Relaxed surfaces of MoAl2 (Fddd)

Miller indices refer to the conventional cell with roughly a = 8.3 Å, b = 4.8 Å, c = 8.9 Å. A slab's termination, or an adsorbate's site, needn't be the most stable one. Unless it was free, the lattice is the bulk crystal's, which may come from another functional.

A (011) slab (16 Al and 8 Mo atoms), relaxed in r2SCAN with the first 12 atoms held:
24
Lattice="5.1063 0 0 0 8.2719 0 0 0 21.0469" pbc="T T F"
Al 3.921 1.39 9.446
Mo 1.368 2.068 9.446
Mo 3.921 4.136 9.446
Al 1.368 4.814 9.446
Al 3.921 6.881 9.446
Al 1.368 7.594 9.446
Mo 2.736 0 11.601
Al 0.183 0.678 11.601
Al 2.736 2.746 11.601
Al 0.183 3.458 11.601
Al 2.736 5.526 11.601
Mo 0.183 6.204 11.601
Al 2.499 0.823 7.253
Al 4.945 2.449 7.277
Al 2.392 3.755 7.277
Al 5.052 5.381 7.253
Mo 2.51 6.427 7.32
Mo 5.063 8.049 7.32
Mo 4.148 2.291 13.726
Mo 1.595 3.913 13.726
Al 1.606 1.245 13.794
Al 4.159 4.959 13.794
Al 1.712 6.585 13.77
Al 4.266 7.891 13.77

A (011) slab with H added as an adsorbate (16 Al, 1 H and 8 Mo atoms), relaxed in r2SCAN with the first 12 atoms held:
25
Lattice="5.1063 0 0 0 8.2719 0 0 0 21.0469" pbc="T T F"
Al 2.499 0.823 6.003
Al 4.945 2.449 6.027
Al 2.392 3.755 6.027
Al 5.052 5.381 6.003
Mo 2.51 6.427 6.07
Mo 5.063 8.049 6.07
Al 3.921 1.39 8.196
Mo 1.368 2.068 8.196
Mo 3.921 4.136 8.196
Al 1.368 4.814 8.196
Al 3.921 6.881 8.196
Al 1.368 7.594 8.196
Al 0.244 0.83 10.34
Al 2.782 2.636 10.349
Al 0.218 3.547 10.311
Al 2.74 5.383 10.309
Mo 0.17 6.33 10.441
Mo 2.774 8.134 10.408
Mo 4.31 2.334 12.507
Mo 1.582 3.862 12.486
Al 4.137 5.013 12.548
Al 4.363 7.952 12.547
Al 1.792 1.194 12.552
Al 1.793 6.524 12.555
H 0.071 3.677 13.6

A (011) slab with H added as an adsorbate (16 Al, 1 H and 8 Mo atoms), relaxed in r2SCAN with the first 12 atoms held:
25
Lattice="5.1063 0 0 0 8.2719 0 0 0 21.0469" pbc="T T F"
Al 2.499 0.823 6.003
Al 4.945 2.449 6.027
Al 2.392 3.755 6.027
Al 5.052 5.381 6.003
Mo 2.51 6.427 6.07
Mo 5.063 8.049 6.07
Al 3.921 1.39 8.196
Mo 1.368 2.068 8.196
Mo 3.921 4.136 8.196
Al 1.368 4.814 8.196
Al 3.921 6.881 8.196
Al 1.368 7.594 8.196
Al 0.121 0.858 10.326
Al 2.796 2.657 10.305
Al 0.244 3.577 10.37
Al 2.896 5.34 10.366
Mo 2.621 8.111 10.407
Mo 0.332 6.398 10.49
Al 4.198 7.82 12.448
Al 1.666 1.253 12.515
Mo 4.156 2.246 12.486
Mo 1.812 3.851 12.497
Al 4.415 4.925 12.649
Al 1.89 6.424 12.611
H 5.029 0.852 13.435

A (011) slab with S added as an adsorbate (16 Al, 8 Mo and 1 S atoms), relaxed in r2SCAN with the first 12 atoms held:
25
Lattice="5.1063 0 0 0 8.2719 0 0 0 21.0469" pbc="T T F"
Al 2.499 0.823 6.003
Al 4.945 2.449 6.027
Al 2.392 3.755 6.027
Al 5.052 5.381 6.003
Mo 2.51 6.427 6.07
Mo 5.063 8.049 6.07
Al 3.921 1.39 8.196
Mo 1.368 2.068 8.196
Mo 3.921 4.136 8.196
Al 1.368 4.814 8.196
Al 3.921 6.881 8.196
Al 1.368 7.594 8.196
Al 0.275 0.792 10.309
Al 0.202 3.54 10.291
Al 2.73 5.363 10.331
Al 2.748 2.627 10.406
Mo 0.18 6.304 10.388
Mo 2.798 8.123 10.442
Mo 4.349 2.291 12.501
Mo 1.476 3.816 12.548
Al 4.431 7.859 12.529
Al 1.741 1.098 12.586
Al 4.195 5.033 12.554
Al 1.79 6.503 12.581
S 2.693 2.55 14.197

A (011) slab with S added as an adsorbate (16 Al, 8 Mo and 1 S atoms), relaxed in r2SCAN with the first 12 atoms held:
25
Lattice="5.1063 0 0 0 8.2719 0 0 0 21.0469" pbc="T T F"
Al 2.499 0.823 6.003
Al 4.945 2.449 6.027
Al 2.392 3.755 6.027
Al 5.052 5.381 6.003
Mo 2.51 6.427 6.07
Mo 5.063 8.049 6.07
Al 3.921 1.39 8.196
Mo 1.368 2.068 8.196
Mo 3.921 4.136 8.196
Al 1.368 4.814 8.196
Al 3.921 6.881 8.196
Al 1.368 7.594 8.196
Al 0.285 0.813 10.329
Al 0.221 3.514 10.287
Al 2.79 2.635 10.362
Al 2.699 5.353 10.353
Mo 0.12 6.291 10.436
Mo 2.814 8.123 10.414
Al 1.839 1.26 12.538
Mo 4.384 2.345 12.477
Mo 1.545 3.888 12.497
Al 1.659 6.767 12.457
Al 4.357 7.974 12.542
Al 4.209 4.994 12.616
S 2.528 5.542 14.137

A (011) slab (16 Al and 8 Mo atoms), relaxed in r2SCAN with the first 12 atoms held:
24
Lattice="5.1063 0 0 0 8.2719 0 0 0 21.0469" pbc="T T F"
Al 2.499 0.823 6.003
Al 4.945 2.449 6.027
Al 2.392 3.755 6.027
Al 5.052 5.381 6.003
Mo 2.51 6.427 6.07
Mo 5.063 8.049 6.07
Al 3.921 1.39 8.196
Mo 1.368 2.068 8.196
Mo 3.921 4.136 8.196
Al 1.368 4.814 8.196
Al 3.921 6.881 8.196
Al 1.368 7.594 8.196
Al 0.24 0.834 10.338
Al 0.201 3.557 10.326
Al 2.755 5.364 10.337
Al 2.761 2.635 10.355
Mo 0.185 6.34 10.419
Mo 2.77 8.123 10.419
Mo 4.264 2.324 12.488
Mo 1.597 3.877 12.484
Al 4.371 7.951 12.55
Al 1.737 1.206 12.591
Al 4.196 4.997 12.604
Al 1.79 6.522 12.55

A (011) slab (16 Al and 8 Mo atoms), relaxed in HSE06+D4 with the first 12 atoms held:
24
Lattice="5.1063 0 0 0 8.2719 0 0 0 21.0469" pbc="T T F"
Al 2.499 0.823 6.003
Al 4.945 2.449 6.027
Al 2.392 3.755 6.027
Al 5.052 5.381 6.003
Mo 2.51 6.427 6.07
Mo 5.063 8.049 6.07
Al 3.921 1.39 8.196
Mo 1.368 2.068 8.196
Mo 3.921 4.136 8.196
Al 1.368 4.814 8.196
Al 3.921 6.881 8.196
Al 1.368 7.594 8.196
Al 0.211 0.811 10.294
Al 2.753 2.671 10.303
Al 0.199 3.533 10.303
Al 2.764 5.393 10.294
Mo 0.186 6.331 10.382
Mo 2.739 8.145 10.382
Mo 4.183 2.317 12.426
Mo 1.63 3.887 12.426
Al 1.662 1.245 12.521
Al 4.215 4.959 12.521
Al 1.769 6.505 12.471
Al 4.322 7.971 12.471

A (011) slab with H added as an adsorbate (16 Al, 1 H and 8 Mo atoms), relaxed in HSE06+D4 with the first 12 atoms held:
25
Lattice="5.1063 0 0 0 8.2719 0 0 0 21.0469" pbc="T T F"
Al 2.499 0.823 6.003
Al 4.945 2.449 6.027
Al 2.392 3.755 6.027
Al 5.052 5.381 6.003
Mo 2.51 6.427 6.07
Mo 5.063 8.049 6.07
Al 3.921 1.39 8.196
Mo 1.368 2.068 8.196
Mo 3.921 4.136 8.196
Al 1.368 4.814 8.196
Al 3.921 6.881 8.196
Al 1.368 7.594 8.196
Al 0.275 0.807 10.3
Al 2.78 2.647 10.312
Al 0.219 3.514 10.263
Al 2.71 5.402 10.264
Mo 0.129 6.311 10.41
Mo 2.798 8.132 10.386
Mo 4.342 2.328 12.444
Mo 1.538 3.851 12.423
Al 1.823 1.222 12.489
Al 4.088 4.968 12.482
Al 1.755 6.511 12.479
Al 4.367 7.958 12.478
H 0.057 3.662 13.554

A (011) slab with S added as an adsorbate (16 Al, 8 Mo and 1 S atoms), relaxed in HSE06+D4 with the first 12 atoms held:
25
Lattice="5.1063 0 0 0 8.2719 0 0 0 21.0469" pbc="T T F"
Al 2.499 0.823 6.003
Al 4.945 2.449 6.027
Al 2.392 3.755 6.027
Al 5.052 5.381 6.003
Mo 2.51 6.427 6.07
Mo 5.063 8.049 6.07
Al 3.921 1.39 8.196
Mo 1.368 2.068 8.196
Mo 3.921 4.136 8.196
Al 1.368 4.814 8.196
Al 3.921 6.881 8.196
Al 1.368 7.594 8.196
Al 0.202 3.501 10.247
Al 0.314 0.765 10.26
Al 2.7 5.371 10.289
Al 2.749 2.632 10.365
Mo 0.139 6.284 10.352
Mo 2.836 8.103 10.425
Mo 4.37 2.275 12.436
Al 1.774 1.123 12.516
Mo 1.432 3.791 12.495
Al 4.166 5 12.503
Al 1.757 6.483 12.511
Al 4.443 7.87 12.461
S 2.754 2.626 14.101
